Relaxed point defects in Cs2In6Ge3Te14 (P-3m1)

Each is one defect in a periodic cell, named by the atoms that it adds and removes. Nearby atoms may have rearranged, and its site needn't be the most stable one. Unless it was free, the lattice is the bulk crystal's, which may come from another functional.

One Cs vacancy (Cs5Ge9In18Te42, charge -1), relaxed in r2SCAN+rVV10:
74
Lattice="0 0 14.7554 12.8748 7.4333 0 0 14.8665 0" pbc="T T T"
Ge 0.007 0.026 0.01
Ge 4.272 7.417 0.014
Ge 8.609 14.857 0.015
Te 0.002 2.55 1.635
Te 2.079 6.152 1.63
Te 2.249 13.559 1.648
Te 6.323 13.575 1.643
Te 10.79 13.598 1.639
Te 8.572 17.467 1.642
Te 10.63 20.988 1.643
Te 4.283 2.49 1.686
Te 6.549 6.142 1.657
Te 0.007 9.898 1.688
Te 8.6 9.925 1.688
Te 4.3 10.03 1.653
In 4.297 5.035 2.886
In 2.216 8.633 2.885
In 6.385 8.643 2.859
In 10.791 8.623 2.876
In 0.001 12.453 2.86
In 8.568 12.472 2.882
In 2.089 16.06 2.877
In 6.491 16.074 2.859
In 10.658 16.084 2.878
Cs 8.579 4.973 5.231
Cs 4.286 12.375 5.24
Te 4.45 4.925 5.647
Te 10.644 8.568 5.64
Te 6.556 8.753 5.634
Te 0.01 12.252 5.635
Te 8.445 12.371 5.645
Te 2.264 15.981 5.637
Te 6.311 16.173 5.636
Te 10.664 16.288 5.639
Te 2.183 8.778 5.65
Ge 4.352 7.461 6.162
Ge 0.008 14.805 6.153
Ge 8.526 14.909 6.16
Ge 4.319 7.443 8.601
Ge 0.003 14.847 8.592
Ge 8.568 14.885 8.601
Te 0.005 2.529 9.091
Te 2.108 6.165 9.097
Te 6.516 6.161 9.122
Te 10.658 6.16 9.116
Te 4.3 9.988 9.126
Te 2.218 13.592 9.115
Te 6.374 13.585 9.123
Te 10.782 13.618 9.09
Te 8.586 17.431 9.123
Cs 0.009 9.884 9.449
Cs 4.274 2.496 9.455
Cs 8.62 9.93 9.453
In 0.009 2.393 11.859
In 2.223 6.227 11.867
In 6.387 6.251 11.896
In 4.317 9.833 11.899
In 2.078 13.655 11.887
In 6.495 13.677 11.896
In 10.664 13.677 11.861
In 8.576 17.271 11.897
In 10.807 21.082 11.888
Te 0 4.952 13.039
Te 0.006 12.215 13.039
Te 6.291 16.19 13.041
Te 4.301 4.842 13.093
Te 8.588 4.959 13.071
Te 2.056 8.722 13.088
Te 10.638 8.722 13.085
Te 6.595 8.76 13.06
Te 8.586 12.281 13.084
Te 4.288 12.387 13.07
Te 2.253 16.163 13.086
Te 10.834 16.167 13.098

One In vacancy (Cs6Ge9In17Te42, charge +1), loosely relaxed in r2SCAN+rVV10:
74
Lattice="0 0 14.7554 12.8748 7.4333 0 0 14.8665 0" pbc="T T T"
Ge 0.013 0.022 -0.001
Ge 8.552 14.835 0.014
Te 0.069 2.516 1.59
Te 2.129 6.122 1.561
Te 6.552 13.547 1.617
Te 8.718 17.232 1.575
Te 6.648 6.062 1.719
Te 8.612 9.943 1.709
Te 4.351 10.011 1.654
Te 2.352 13.495 1.714
Te 4.367 17.303 1.713
Te 12.862 17.315 1.7
Te 10.66 20.969 1.672
Te 11.092 13.391 1.944
In 2.238 8.627 2.813
In 6.415 8.583 2.843
In 10.819 8.617 2.829
In 4.349 5.019 2.861
In 0.049 12.451 2.868
In 2.134 16.002 2.866
In 6.555 16.042 2.922
In 8.742 12.431 3.013
In 10.784 15.922 2.987
Cs 8.614 5.041 5.325
Cs 4.242 12.324 5.346
Cs 0.123 4.863 5.353
Te 4.267 4.889 5.64
Te 2.085 8.696 5.586
Te 6.492 8.694 5.621
Te 10.714 8.752 5.602
Te 2.24 16.105 5.643
Te 12.851 19.759 5.648
Te 6.503 16.151 5.686
Te 8.519 12.307 5.796
Te 10.827 16.156 5.773
Ge 4.278 7.437 6.149
Ge 0.004 0.006 6.161
Ge 8.671 14.833 6.375
Ge 4.232 7.478 8.59
Ge 12.831 7.465 8.601
Ge 8.323 15.042 8.844
Te 5.953 13.984 9.022
Te 8.247 17.631 9.026
Te 6.385 6.105 9.099
Te 2.013 6.256 9.14
Cs 8.474 9.427 9.078
Te 4.331 10.029 9.1
Te 2.18 13.653 9.106
Te 10.682 20.948 9.117
Te 12.788 9.997 9.154
Cs 0.285 10.252 9.218
Cs 4.06 2.669 9.384
Te 10.252 13.899 10.671
In 6.31 13.637 11.74
In 8.509 17.431 11.774
In 2.112 6.167 11.937
In 6.376 6.278 11.882
In 4.334 9.829 11.877
In 2.043 13.647 11.889
In 10.817 21.072 11.892
In 0.01 2.518 11.955
Te 8.68 12.158 12.172
Te 10.932 16.07 12.273
Te 12.622 12.534 12.914
Te 6.664 8.822 12.991
Te 12.863 19.585 13.029
Te 4.3 4.829 13.05
Te 8.578 4.985 13.117
Te 4.257 12.371 13.108
Te 2.259 16.161 13.075
Te 2.134 8.697 13.154
Te 10.7 8.675 13.167
Te 6.499 16.054 13.171
Ge 4.257 7.411 14.745

One In vacancy (Cs6Ge9In17Te42, charge -1), loosely relaxed in r2SCAN+rVV10:
74
Lattice="0 0 14.7554 12.8748 7.4333 0 0 14.8665 0" pbc="T T T"
Te 2.027 6.1 1.595
Te 6.551 6.119 1.634
Te 4.281 10.008 1.641
Te 10.847 13.534 1.638
Te 0.034 2.603 1.655
Te 8.615 9.941 1.673
Te 2.232 13.543 1.651
Te 4.341 17.303 1.7
Te 12.867 17.311 1.701
Te 8.607 17.387 1.687
Te 10.609 20.985 1.659
Te 6.181 13.4 1.906
In 4.286 5.014 2.818
In 2.209 8.589 2.841
In 6.395 8.633 2.808
In 10.815 8.628 2.841
In 8.578 12.489 2.901
In 2.106 16.046 2.855
In 6.541 15.954 2.864
In 10.685 16.002 2.914
In 12.858 19.873 2.862
Cs 0.094 4.872 5.228
Cs 4.325 12.356 5.339
Cs 8.594 19.764 5.272
Te 4.328 4.876 5.604
Te 2.102 8.659 5.617
Te 6.514 8.716 5.59
Te 10.709 8.671 5.627
Te 0.006 12.279 5.638
Te 2.255 16.065 5.634
Te 6.473 16.119 5.648
Te 8.735 12.264 5.7
Te 10.846 16.058 5.705
Ge 4.322 7.422 6.132
Ge 0.03 14.821 6.163
Ge 8.636 14.79 6.268
Ge 4.3 7.46 8.574
Ge 0.013 14.827 8.606
Ge 8.386 14.863 8.717
Te 5.932 14.036 8.986
Te 0.04 2.485 9.143
Te 6.44 6.087 9.111
Te 2.052 6.281 9.121
Te 4.462 10.009 9.082
Te 2.155 13.467 9.15
Te 8.713 17.432 9.1
Te 10.682 20.973 9.13
Cs 8.658 9.666 9.437
Cs 4.194 2.704 9.56
Cs 0.005 9.913 9.66
Te 10.184 13.471 10.061
In 6.333 13.87 11.728
In 2.078 6.216 11.932
In 6.357 6.208 11.895
In 10.784 6.245 11.915
In 4.342 9.861 11.861
In 2.087 13.67 11.933
In 8.752 17.258 11.886
In 0.051 2.523 11.958
Te 8.759 12.55 12.266
Te 12.548 12.565 12.72
Te 6.377 16.307 13.025
Te 4.228 4.859 13.078
Te 8.573 4.962 13.068
Te 6.572 8.73 13.077
Te 2.082 8.776 13.072
Te 10.658 8.757 13.082
Te 4.353 12.412 13.075
Te 2.278 16.173 13.129
Te 12.867 19.705 13.123
Te 10.904 16.159 13.182
Ge 8.903 14.983 14.541
Ge 0.01 0.006 14.746
Ge 4.281 7.445 14.722

One In vacancy (Cs6Ge9In17Te42, charge -3), loosely relaxed in r2SCAN+rVV10:
74
Lattice="0 0 14.7554 12.8748 7.4333 0 0 14.8665 0" pbc="T T T"
Te 2.024 6.126 1.572
Te 6.53 6.153 1.639
Te 4.258 10.028 1.638
Te 12.851 10.033 1.595
Te 10.815 13.581 1.625
Te 10.601 6.141 1.652
Te 8.584 9.933 1.668
Te 2.233 13.575 1.659
Te 4.315 17.333 1.66
Te 12.856 17.331 1.66
Te 6.12 13.476 1.884
Te 8.544 17.693 1.898
In 2.075 1.232 2.811
In 4.269 5.023 2.809
In 2.18 8.609 2.837
In 6.363 8.658 2.823
In 8.514 12.516 2.833
In 6.556 16.027 2.835
In 10.582 16.102 2.824
In 12.855 19.884 2.833
In 10.778 8.648 2.856
Cs 4.324 12.423 5.335
Cs 8.599 19.758 5.35
Te 2.181 1.309 5.595
Te 4.319 4.895 5.594
Te 2.07 8.663 5.619
Te 6.491 8.747 5.598
Te 10.662 8.677 5.639
Te 0.022 12.311 5.613
Te 8.652 12.314 5.615
Te 6.375 16.125 5.638
Te 10.826 16.088 5.604
Cs 12.709 12.45 5.827
Ge 4.304 7.437 6.135
Ge 0.008 14.855 6.152
Ge 8.589 14.863 6.201
Ge 4.321 7.44 8.578
Ge 0.015 14.832 8.595
Ge 8.679 14.817 8.632
Te 6.496 6.113 9.087
Te 2.085 6.257 9.142
Te 4.462 9.988 9.077
Te 2.221 13.556 9.099
Te 6.378 13.617 9.115
Te 8.561 17.402 9.106
Te 10.703 20.947 9.098
Te 0.004 2.489 9.156
Te 10.743 13.642 9.382
Cs 4.365 17.289 9.522
Cs 8.726 10.186 9.663
Cs 12.712 17.161 9.66
In 6.382 6.224 11.874
In 4.319 9.87 11.864
In 6.661 13.641 11.904
In 2.097 13.659 11.887
In 8.69 17.145 11.901
In 10.772 21.065 11.885
In 0.025 2.56 11.978
In 2.067 6.156 11.961
Te 12.512 12.591 12.734
Te 6.266 16.205 12.892
Te 4.329 12.414 13.029
Te 8.568 19.776 13.028
Te 4.272 4.847 13.072
Te 2.068 8.742 13.059
Te 6.575 8.745 13.054
Te 10.643 8.71 13.07
Te 8.717 12.283 13.089
Te 10.892 16.059 13.111
Te 2.249 16.161 13.107
Te 12.873 19.674 13.063
Ge 8.935 14.661 14.455
Ge 4.261 7.432 14.695
Ge 12.851 7.461 14.707

One In vacancy (Cs6Ge9In17Te42, charge -2, atomic moments summing to 0.6 μB), loosely relaxed in r2SCAN+rVV10:
74
Lattice="0 0 14.7554 12.8748 7.4333 0 0 14.8665 0" pbc="T T T"
Te 0.003 2.634 1.621
Te 2.032 6.107 1.586
Te 10.614 6.14 1.619
Te 6.534 6.159 1.623
Te 4.259 10.028 1.633
Te 8.596 9.96 1.644
Te 2.223 13.581 1.641
Te 10.833 13.576 1.623
Te 4.343 17.312 1.688
Te 12.854 17.324 1.697
Te 6.152 13.438 1.933
Te 8.57 17.617 1.918
In 2.081 1.226 2.817
In 4.289 5.016 2.806
In 2.195 8.595 2.832
In 10.795 8.648 2.807
In 6.379 8.669 2.801
In 12.853 19.893 2.837
In 8.56 12.512 2.877
In 6.56 15.995 2.89
In 10.62 16.062 2.894
Cs 4.294 12.391 5.341
Cs 8.608 19.736 5.353
Cs 0.029 4.901 5.497
Te 2.199 1.283 5.598
Te 4.367 4.883 5.59
Te 2.088 8.636 5.611
Te 10.66 8.647 5.593
Te 6.493 8.757 5.581
Te 0.031 12.3 5.613
Te 8.755 12.259 5.66
Te 10.872 16.012 5.682
Te 6.428 16.06 5.7
Ge 4.324 7.426 6.128
Ge 0.009 14.844 6.133
Ge 8.638 14.788 6.276
Ge 4.295 7.438 8.57
Ge 12.873 22.288 8.578
Ge 8.558 14.786 8.724
Te 0.009 2.515 9.124
Te 6.466 6.112 9.085
Te 2.074 6.205 9.099
Te 4.397 9.99 9.064
Te 2.176 13.548 9.107
Te 6.208 13.692 9.081
Te 8.583 17.383 9.125
Te 10.668 21.007 9.099
Cs 4.289 2.494 9.504
Cs 8.645 9.916 9.474
Cs 12.72 17.158 9.677
Te 10.457 13.548 9.873
In 0.032 2.566 11.94
In 2.09 6.182 11.911
In 6.378 6.237 11.87
In 10.771 6.242 11.885
In 4.313 9.865 11.852
In 2.093 13.689 11.891
In 6.514 13.733 11.862
In 8.679 17.197 11.92
Te 8.856 12.528 12.723
Te 12.577 12.586 12.764
Te 8.57 4.951 13.041
Te 2.057 8.75 13.041
Te 6.278 16.254 12.974
Te 2.26 1.327 13.092
Te 4.266 4.865 13.06
Te 6.568 8.759 13.052
Te 10.648 8.757 13.053
Te 4.313 12.404 13.057
Te 12.87 19.716 13.078
Te 10.883 16.148 13.187
Ge 8.942 14.782 14.471
Ge 4.272 7.437 14.7
Ge 12.865 7.47 14.705

One Ge vacancy (Cs6Ge8In18Te42, charge +2), relaxed in r2SCAN+rVV10:
74
Lattice="0 0 14.7554 12.8748 7.4333 0 0 14.8665 0" pbc="T T T"
Ge 4.288 7.409 0.014
Ge 8.577 14.844 0.019
Te 10.616 20.95 1.166
Te 6.488 6.041 1.645
Te 8.516 9.851 1.644
Te 6.349 13.527 1.633
Te 10.781 13.538 1.645
Te 2.033 6.139 1.652
Te 12.813 9.837 1.689
Te 4.277 9.99 1.656
Te 12.809 17.286 1.658
Te 8.495 17.417 1.663
Te 2.074 13.547 1.81
Te 4.029 17.177 2.046
In 10.64 8.399 2.712
In 12.593 19.829 2.785
In 4.228 4.979 2.913
In 2.171 8.64 2.876
In 6.337 8.552 2.858
In 8.567 12.381 2.882
In 6.431 16 2.914
In 10.599 16.037 2.872
In 1.785 15.885 3.324
Te 10.556 7.694 5.383
Cs 4.539 12.188 5.366
Cs 12.839 12.692 5.433
Cs 8.102 19.521 5.41
Te 11.997 20.158 5.465
Te 6.538 8.586 5.619
Te 2.092 8.891 5.645
Te 10.722 16.158 5.634
Te 4.039 4.963 5.688
Te 8.708 12.193 5.652
Te 6.315 15.849 5.687
Te 1.633 1.547 6.085
Ge 4.24 7.512 6.185
Ge 8.617 14.745 6.195
Ge 0.489 0.411 8.29
Ge 4.318 7.56 8.622
Ge 8.671 14.818 8.632
Te 11.066 6.563 8.816
Te 2.547 13.869 8.995
Te 6.569 6.344 9.08
Te 8.707 17.375 9.085
Cs 4.497 2.646 9.209
Te 0.282 2.845 9.182
Te 2.177 6.2 9.151
Te 4.255 10.093 9.16
Te 6.463 13.572 9.165
Te 10.87 13.559 9.163
Cs 0.044 9.809 9.473
Cs 8.593 9.992 9.48
In 11.016 6.364 11.603
In 6.393 6.258 11.846
In 2.227 13.732 11.75
In 0.152 2.502 11.912
In 2.266 6.246 11.917
In 4.326 9.886 11.934
In 6.55 13.663 11.927
In 10.73 13.662 11.938
In 8.609 17.272 11.852
Te 8.758 5.056 12.763
Te 0.118 12.358 12.959
Te 4.352 4.839 13.123
Te 6.542 8.715 13.148
Te 10.795 8.741 13.084
Te 4.316 12.44 13.119
Te 0.071 5.006 13.171
Te 2.094 8.737 13.153
Te 8.635 12.282 13.159
Te 2.277 16.122 13.241
Te 6.388 16.172 13.151
Te 10.809 16.166 13.157
Ge 0.038 14.873 14.716

One Ge vacancy (Cs6Ge8In18Te42, charge -2), relaxed in r2SCAN+rVV10:
74
Lattice="0 0 14.7554 12.8748 7.4333 0 0 14.8665 0" pbc="T T T"
Te 6.514 6.117 1.663
Te 2.034 6.156 1.654
Te 0.009 9.946 1.675
Te 8.622 9.894 1.676
Te 4.328 10.017 1.661
Te 6.351 13.543 1.658
Te 10.838 13.601 1.664
Te 4.275 17.331 1.679
Te 8.557 17.449 1.661
Te 0.006 2.795 1.905
Te 2.429 13.466 1.911
Te 10.456 20.9 1.904
In 10.874 8.589 2.802
In 2.206 8.662 2.849
In 0.002 12.551 2.801
In 2.013 16.024 2.796
In 4.263 5.007 2.857
In 6.416 8.625 2.852
In 8.606 12.438 2.85
In 6.471 16.051 2.856
In 10.678 16.108 2.851
Cs 12.873 12.24 5.402
Cs 4.162 12.456 5.408
Cs 8.712 19.893 5.401
Te 2.202 1.271 5.622
Te 4.257 4.89 5.636
Te 2.11 8.733 5.632
Te 6.522 8.67 5.632
Te 10.672 8.704 5.627
Te 0 12.322 5.628
Te 8.627 12.326 5.632
Te 6.365 16.099 5.636
Te 10.769 16.18 5.632
Ge 4.295 7.433 6.155
Ge 12.871 7.431 6.162
Ge 8.588 14.867 6.161
Ge 0.001 0 8.594
Ge 4.293 7.431 8.597
Ge 8.584 14.866 8.603
Te 0.003 2.544 9.123
Te 2.112 6.115 9.119
Te 6.517 6.198 9.116
Te 10.669 6.161 9.128
Te 4.254 9.973 9.12
Te 2.206 13.597 9.118
Te 6.355 13.628 9.119
Te 10.769 13.564 9.12
Te 8.624 17.41 9.117
Cs 8.715 9.843 9.34
Cs 0.005 10.056 9.346
Cs 4.168 17.271 9.349
In 0 2.31 11.95
In 2.201 6.191 11.9
In 6.404 6.245 11.895
In 4.273 9.857 11.902
In 10.668 13.634 11.902
In 2.001 13.708 11.943
In 6.462 13.675 11.9
In 8.616 17.286 11.896
In 10.866 6.276 11.957
Te 10.448 8.834 12.844
Te 2.424 16.263 12.846
Te 12.871 19.501 12.845
Te 4.32 4.846 13.092
Te 2.038 8.698 13.088
Te 6.529 8.752 13.094
Te 8.548 12.279 13.092
Te 4.254 12.404 13.072
Te 12.868 12.351 13.072
Te 10.845 16.139 13.097
Te 6.362 16.181 13.093
Te 8.603 19.831 13.069
Ge 4.293 7.434 14.751
Ge 8.584 14.863 14.754

One Ge vacancy (Cs6Ge8In18Te42, charge -4), relaxed in r2SCAN+rVV10:
74
Lattice="0 0 14.7554 12.8748 7.4333 0 0 14.8665 0" pbc="T T T"
Te 2.083 6.172 1.618
Te 6.39 13.577 1.623
Te 6.542 6.139 1.657
Te 0.019 9.946 1.707
Te 8.625 9.904 1.707
Te 4.346 10.036 1.664
Te 10.866 13.599 1.668
Te 4.294 17.338 1.728
Te 8.598 17.455 1.651
Te 0.024 2.803 1.945
Te 2.448 13.471 1.954
Te 10.465 20.905 1.959
In 2.026 16.029 2.849
In 4.297 5.042 2.885
In 6.408 8.627 2.892
In 10.88 8.602 2.853
In 2.244 8.665 2.87
In 8.627 12.47 2.876
In 0.016 12.552 2.855
In 6.524 16.062 2.884
In 10.682 16.092 2.89
Cs 0.026 4.868 5.465
Cs 4.236 12.449 5.476
Cs 8.718 19.897 5.513
Te 2.115 8.673 5.643
Te 4.344 4.929 5.657
Te 6.494 8.725 5.673
Te 10.697 8.725 5.667
Te 0.029 12.329 5.67
Te 8.572 12.356 5.651
Te 2.214 16.137 5.665
Te 10.822 16.104 5.67
Te 6.457 16.169 5.655
Ge 0.008 14.868 6.246
Ge 4.314 7.449 6.383
Ge 8.618 14.874 6.387
Ge 0.016 0.01 8.688
Ge 4.359 7.445 8.882
Ge 8.649 14.924 8.887
Te 4.114 10.169 9.025
Te 10.924 13.384 9.024
Te 6.376 13.482 9.044
Te 6.543 5.655 9.055
Te 1.964 6.225 9.054
Te 10.656 6.161 9.12
Te 12.781 10.035 9.09
Te 2.208 13.486 9.093
Te 8.164 17.708 9.056
Cs 4.094 2.364 9.192
Cs 8.645 9.892 9.329
Cs 12.856 17.408 9.328
In 2.151 6.176 11.806
In 6.431 6.15 11.78
In 4.226 9.913 11.773
In 6.426 13.648 11.797
In 10.708 13.576 11.772
In 8.546 17.362 11.78
In 10.848 6.264 11.931
In 12.865 9.771 11.904
In 2.02 13.689 11.906
Te 2.445 1.412 12.733
Te 10.461 8.827 12.847
Te 12.872 19.514 12.847
Te 6.509 8.721 12.868
Te 10.81 16.146 12.877
Te 8.553 12.303 13.034
Te 4.288 4.877 13.064
Te 8.608 4.971 13.129
Te 2.057 8.684 13.054
Te 12.866 12.348 13.107
Te 4.257 12.403 13.1
Te 6.375 16.141 13.069
Ge 4.286 7.425 14.676
Ge 8.578 14.863 14.674

One Ge vacancy (Cs6Ge8In18Te42, charge +1, atomic moments summing to 0.6 μB), loosely relaxed in r2SCAN+rVV10:
74
Lattice="0 0 14.7554 12.8748 7.4333 0 0 14.8665 0" pbc="T T T"
Ge 4.288 7.407 0.011
Ge 8.577 14.845 0.022
Te 10.626 20.944 1.16
Te 6.329 13.512 1.649
Te 6.504 6.033 1.663
Te 2.021 6.127 1.665
Te 12.816 9.842 1.704
Te 8.515 9.858 1.652
Te 4.275 9.998 1.662
Te 10.807 13.526 1.675
Te 12.807 17.287 1.664
Te 8.496 17.437 1.684
Te 2.105 13.524 1.848
Te 4.034 17.178 2.043
In 10.641 8.398 2.708
In 6.331 8.549 2.848
In 12.601 19.833 2.792
In 4.232 4.982 2.904
In 2.171 8.637 2.866
In 8.57 12.396 2.875
In 6.436 15.995 2.903
In 10.592 16.032 2.865
In 1.791 15.874 3.323
Cs 4.537 12.189 5.31
Te 10.518 7.686 5.37
Cs 12.826 12.694 5.374
Cs 8.103 19.507 5.363
Te 12.028 20.179 5.47
Te 6.522 8.591 5.611
Te 2.082 8.881 5.64
Te 10.703 16.17 5.632
Te 4.039 4.961 5.682
Te 8.705 12.197 5.65
Te 6.301 15.848 5.682
Te 1.644 1.562 6.082
Ge 4.234 7.511 6.188
Ge 8.607 14.748 6.194
Ge 0.489 0.427 8.28
Ge 4.317 7.557 8.625
Ge 8.667 14.82 8.63
Te 11.066 6.578 8.821
Te 2.542 13.876 8.99
Te 6.571 6.343 9.079
Te 8.7 17.378 9.088
Te 0.265 2.852 9.194
Te 2.187 6.184 9.162
Te 4.254 10.093 9.162
Te 6.47 13.562 9.176
Te 10.868 13.566 9.168
Cs 4.501 2.642 9.257
Cs 0.038 9.793 9.524
Cs 8.594 9.997 9.535
In 11.024 6.364 11.609
In 2.224 13.733 11.747
In 6.39 6.261 11.847
In 0.142 2.5 11.926
In 2.277 6.247 11.933
In 4.326 9.88 11.941
In 6.56 13.674 11.944
In 10.72 13.665 11.949
In 8.613 17.262 11.859
Te 8.758 19.921 12.752
Te 0.126 12.331 12.921
Te 4.36 4.818 13.108
Te 2.082 8.747 13.14
Te 6.557 8.724 13.132
Te 10.782 8.743 13.08
Te 8.634 12.261 13.148
Te 4.316 12.441 13.112
Te 6.37 16.191 13.128
Te 10.83 16.178 13.141
Te 0.071 5.009 13.168
Te 2.29 16.131 13.224
Ge 0.043 14.878 14.717

One Te vacancy (Cs6Ge9In18Te41, charge +2), relaxed in r2SCAN+rVV10:
74
Lattice="0 0 14.7554 12.8748 7.4333 0 0 14.8665 0" pbc="T T T"
Te 0.037 9.897 1.629
Te 8.619 9.892 1.628
Te 4.285 10.02 1.637
Te 6.347 13.579 1.584
Te 8.57 17.434 1.607
Te 10.63 21 1.631
Te 2.026 6.11 1.677
Te 6.568 6.093 1.653
Te 12.869 10.061 1.681
Te 2.289 13.58 1.653
Te 4.304 17.343 1.669
In 6.353 8.588 2.814
In 0.03 12.507 2.826
In 2.081 1.212 2.856
In 4.3 5.028 2.864
In 2.237 8.6 2.883
In 10.828 8.614 2.882
In 6.476 16.067 2.865
In 8.029 12.118 3.115
In 10.692 16.71 3.114
Cs 0.285 4.776 5.499
Cs 8.479 5.292 5.481
Cs 3.956 12.323 5.483
Te 4.399 4.906 5.64
Te 10.679 8.745 5.648
Te 6.409 8.87 5.591
Te 2.233 16.057 5.632
Te 6.416 16.081 5.614
Te 12.727 19.747 5.602
Te 2.04 8.654 5.651
Te 8.885 12.278 5.669
Te 10.976 15.852 5.652
Ge 4.291 7.455 6.158
Ge 8.603 14.838 6.159
Ge 12.857 22.288 6.16
Ge 12.866 7.427 8.599
Ge 4.293 7.455 8.599
Ge 8.569 14.872 8.596
Te 10.793 13.617 9.038
Te 2.072 6.203 9.12
Te 6.484 6.167 9.116
Te 4.32 9.993 9.128
Te 12.831 9.973 9.117
Te 2.208 13.615 9.115
Te 6.327 13.653 9.085
Te 8.482 17.422 9.068
Te 10.683 20.987 9.125
Cs 4.168 2.553 9.348
Cs 8.567 9.828 9.469
Cs 0.073 9.967 9.471
In 6.493 13.586 11.847
In 10.699 13.659 11.809
In 8.647 17.314 11.829
In 0.011 2.416 11.894
In 2.206 6.21 11.898
In 6.37 6.233 11.891
In 4.302 9.833 11.901
In 2.087 13.684 11.887
In 10.797 21.088 11.896
Te 8.62 12.223 12.984
Te 10.889 16.172 12.993
Te 2.277 1.319 13.08
Te 4.297 4.806 13.073
Te 2.055 8.713 13.101
Te 6.545 8.726 13.111
Te 10.639 8.725 13.093
Te 0.013 12.282 13.102
Te 4.286 12.39 13.076
Te 12.85 12.4 13.087
Te 8.578 19.816 13.071
Te 6.515 16.064 13.216
Ge 8.603 14.852 14.613
Ge 0.008 0.02 14.73
Ge 4.279 7.411 14.734

One Te vacancy (Cs6Ge9In18Te41, charge -2), relaxed in r2SCAN+rVV10:
74
Lattice="0 0 14.7554 12.8748 7.4333 0 0 14.8665 0" pbc="T T T"
Te 2.13 6.126 1.641
Te 10.657 6.186 1.625
Te 6.547 13.595 1.626
Te 0.056 2.667 1.736
Te 6.66 6.257 1.73
Te 4.294 10.061 1.655
Te 2.205 13.511 1.73
Te 4.319 17.349 1.716
Te 8.691 17.351 1.684
Te 8.747 10.198 1.784
Te 12.709 17.111 1.76
In 9.07 12.921 2.837
In 10.522 15.499 2.848
In 4.399 5.077 2.879
In 2.217 8.635 2.863
In 10.842 8.683 2.9
In 6.477 8.82 2.875
In 2.09 16.046 2.905
In 6.53 16.087 2.905
In 12.802 19.757 2.88
Cs 4.331 12.402 5.421
Cs 8.65 19.823 5.416
Cs 0.149 4.91 5.631
Te 2.109 8.655 5.637
Te 8.634 12.401 5.57
Te 10.759 16.126 5.595
Te 4.432 4.947 5.652
Te 10.713 8.682 5.673
Te 6.482 8.831 5.672
Te 2.231 16.054 5.686
Te 6.402 16.125 5.669
Te 12.856 19.725 5.669
Ge 4.336 7.477 6.319
Ge 0.009 14.825 6.33
Ge 8.612 14.874 6.383
Ge 4.357 7.483 8.803
Ge 0.034 14.873 8.812
Ge 8.628 14.909 8.859
Te 10.821 13.198 9.026
Te 6.268 13.647 9.036
Te 8.205 17.657 9.024
Te 6.521 5.837 9.063
Te 2.043 6.2 9.113
Te 12.554 10.137 9.108
Te 4.045 10.17 9.08
Te 2.221 13.286 9.093
Te 10.634 20.975 9.113
Cs 4.097 2.452 9.24
Cs 12.762 17.263 9.23
Cs 8.431 9.873 9.336
In 10.665 13.632 11.749
In 8.592 17.37 11.736
In 6.394 6.179 11.812
In 4.253 9.904 11.829
In 2.096 13.615 11.841
In 6.436 13.592 11.775
In 2.152 6.216 11.881
In 10.738 6.205 11.87
In 12.823 9.908 11.867
Te 10.926 16.233 12.701
Te 2.271 1.321 12.901
Te 6.548 8.742 12.912
Te 8.555 12.243 12.957
Te 4.279 4.853 13.079
Te 8.556 4.945 13.148
Te 2.083 8.718 13.139
Te 10.634 8.7 13.126
Te 6.439 16.106 13.103
Te 12.857 19.744 13.139
Te 4.283 12.403 13.151
Te 12.815 12.427 13.159
Ge 8.414 14.929 14.641
Ge 4.294 7.451 14.724
Ge 12.839 22.268 14.741

One Te vacancy (Cs6Ge9In18Te41, charge -4), relaxed in r2SCAN+rVV10:
74
Lattice="0 0 14.7554 12.8748 7.4333 0 0 14.8665 0" pbc="T T T"
Ge 4.293 7.445 0.073
Ge 0.025 14.877 0.079
Te 8.584 9.92 1.645
Te 10.831 13.571 1.633
Te 6.503 6.15 1.731
Te 4.306 9.994 1.737
Te 12.858 9.977 1.737
Te 2.218 13.594 1.745
Te 4.301 17.343 1.669
Te 12.865 17.345 1.654
Te 8.606 17.481 1.705
Te 6.274 13.493 1.761
Te 2.036 6.17 1.89
Te 10.621 20.957 1.911
In 6.532 16.032 2.846
In 8.585 12.467 2.884
In 10.664 16.065 2.9
In 2.131 1.237 2.983
In 4.304 4.966 3.006
In 2.161 8.727 3.019
In 6.431 8.66 2.978
In 10.72 8.657 2.999
In 0.034 12.383 3.032
Cs 12.838 12.37 5.325
Cs 4.468 12.476 5.377
Cs 8.568 19.738 5.4
Te 6.407 16.159 5.626
Te 2.193 1.423 5.73
Te 6.626 8.619 5.728
Te 10.478 8.841 5.743
Te 2.009 9.247 5.734
Te 8.684 12.292 5.667
Te 10.808 16.072 5.682
Te 4.363 4.718 5.752
Te 0.419 12.023 5.751
Ge 4.194 7.442 5.906
Ge 12.801 7.39 5.91
Ge 8.582 14.833 6.348
Ge 4.198 7.436 8.412
Ge 12.806 7.486 8.412
Ge 8.712 14.7 8.853
Te 6.202 13.643 9.003
Te 8.532 17.413 9.031
Te 6.377 6.141 9.108
Te 1.96 6.235 9.113
Te 10.611 6.216 9.093
Te 4.272 9.972 9.103
Te 12.834 10.014 9.145
Te 2.132 13.671 9.106
Cs 8.469 9.903 9.429
Cs 4.357 17.297 9.353
Cs 12.809 17.411 9.429
In 10.994 13.702 10.943
In 6.511 13.623 11.755
In 8.616 17.272 11.791
In 2.138 6.174 11.908
In 6.345 6.225 11.881
In 10.787 6.238 11.869
In 4.251 9.823 11.874
In 12.871 9.911 11.938
In 2.063 13.661 11.88
Te 8.78 12.399 12.757
Te 4.293 12.384 13.049
Te 6.339 16.143 12.964
Te 10.824 16.071 12.964
Te 4.275 4.827 13.09
Te 8.571 4.955 13.052
Te 2.022 8.708 13.1
Te 6.5 8.726 13.123
Te 10.619 8.723 13.098
Te 12.854 19.677 13.07
Te 12.847 12.402 13.158
Te 2.201 16.127 13.175
Ge 8.792 14.765 14.475
